Relaxed structures from a DFT study of COOH adsorbed on Al/Ir-terminated IrAl(110)

They can include metastable forms and reference structures, such as a clean host or a free molecule. Learned potentials proposed many of the starting structures, and made any amorphous part.

A slab (Al32CHIr32O2), relaxed in rev-vdW-DF2 with the first 32 atoms held:
68
Lattice="10.4141 0 0 -3.4714 9.8185 0 0 0 22.5" pbc="T T F"
Ir 0.868 1.227 6
Al 3.471 1.227 6
Ir 6.075 1.227 6
Al 8.678 1.227 6
Al 0 3.682 6
Ir 2.603 3.682 6
Al 5.207 3.682 6
Ir 7.81 3.682 6
Ir -0.868 6.136 6
Al 1.736 6.136 6
Ir 4.339 6.136 6
Al 6.943 6.136 6
Al -1.736 8.591 6
Ir 0.868 8.591 6
Al 3.471 8.591 6
Ir 6.075 8.591 6
Al 0 0 8.126
Ir 2.603 0 8.126
Al 5.207 0 8.126
Ir 7.81 0 8.126
Ir -0.868 2.455 8.126
Al 1.736 2.455 8.126
Ir 4.339 2.455 8.126
Al 6.943 2.455 8.126
Al -1.736 4.909 8.126
Ir 0.868 4.909 8.126
Al 3.471 4.909 8.126
Ir 6.075 4.909 8.126
Ir -2.603 7.364 8.126
Al 0 7.364 8.126
Ir 2.603 7.364 8.126
Al 5.207 7.364 8.126
Ir 6.074 1.226 10.198
Ir 0.842 1.251 10.228
Ir 2.598 3.68 10.205
Ir 7.847 3.653 10.211
Ir -0.871 6.137 10.195
Ir 4.34 6.138 10.194
Ir 0.867 8.594 10.191
Ir 6.069 8.588 10.197
Al 3.464 1.235 10.277
Al 8.669 1.215 10.288
Al 0.009 3.682 10.306
Al 5.214 3.687 10.259
Al 1.744 6.148 10.261
Al 6.946 6.128 10.27
Al -1.738 8.595 10.259
Al 3.466 8.588 10.266
Ir 2.583 0.002 12.255
Ir 4.345 2.481 12.27
Ir 6.065 4.913 12.265
Ir 0.892 4.964 12.257
Ir -2.603 7.37 12.271
Ir 2.602 7.379 12.279
Ir 4.312 9.791 12.282
Ir 9.502 2.517 12.422
Al 6.924 9.803 12.43
Al 5.179 0.006 12.518
Al 6.926 2.46 12.484
Al 3.483 4.933 12.53
Al 8.66 4.947 12.502
Al 5.2 7.347 12.537
Al 0.001 7.392 12.53
Al 1.826 2.482 12.739
C -0.14 2.324 14.275
O 1.117 2.405 14.496
H 8.615 2.04 15.103
O 9.548 2.139 15.38

A slab (Al32CHIr32O2), relaxed in rev-vdW-DF2 with the first 32 atoms held:
68
Lattice="10.4141 0 0 -3.4714 9.8185 0 0 0 22.5" pbc="T T F"
Ir 0.868 1.227 6
Al 3.471 1.227 6
Ir 6.075 1.227 6
Al 8.678 1.227 6
Al 0 3.682 6
Ir 2.603 3.682 6
Al 5.207 3.682 6
Ir 7.81 3.682 6
Ir -0.868 6.136 6
Al 1.736 6.136 6
Ir 4.339 6.136 6
Al 6.943 6.136 6
Al -1.736 8.591 6
Ir 0.868 8.591 6
Al 3.471 8.591 6
Ir 6.075 8.591 6
Al 0 0 8.126
Ir 2.603 0 8.126
Al 5.207 0 8.126
Ir 7.81 0 8.126
Ir -0.868 2.455 8.126
Al 1.736 2.455 8.126
Ir 4.339 2.455 8.126
Al 6.943 2.455 8.126
Al -1.736 4.909 8.126
Ir 0.868 4.909 8.126
Al 3.471 4.909 8.126
Ir 6.075 4.909 8.126
Ir -2.603 7.364 8.126
Al 0 7.364 8.126
Ir 2.603 7.364 8.126
Al 5.207 7.364 8.126
Ir 0.895 1.215 10.21
Ir 6.068 1.232 10.197
Ir 2.609 3.679 10.197
Ir 7.808 3.684 10.202
Ir 4.34 6.136 10.203
Ir -0.906 6.151 10.209
Ir 0.847 8.61 10.21
Ir 6.101 8.559 10.211
Al 3.481 1.242 10.315
Al 8.677 1.227 10.279
Al 0.002 3.684 10.255
Al 5.21 3.688 10.266
Al 1.736 6.134 10.279
Al 6.928 6.118 10.3
Al -1.732 8.598 10.277
Al 3.472 8.594 10.255
Ir -0.853 2.486 12.271
Ir 4.374 2.508 12.295
Ir 0.857 4.876 12.269
Ir 6.059 4.892 12.304
Ir 2.618 7.395 12.272
Ir 4.305 9.802 12.268
Al 10.319 0.051 12.426
Al 0.071 7.295 12.414
Ir -2.543 7.461 12.422
Ir -0.913 9.793 12.359
Al 5.192 0.033 12.509
Al 6.972 2.447 12.543
Al 1.765 2.461 12.52
Al 3.449 4.939 12.544
Al 8.662 4.925 12.505
Al 5.219 7.357 12.507
C -2.056 8.057 14.289
O -1.302 9.064 14.461
H 7.373 6.718 15.163
O -2.474 7.473 15.422
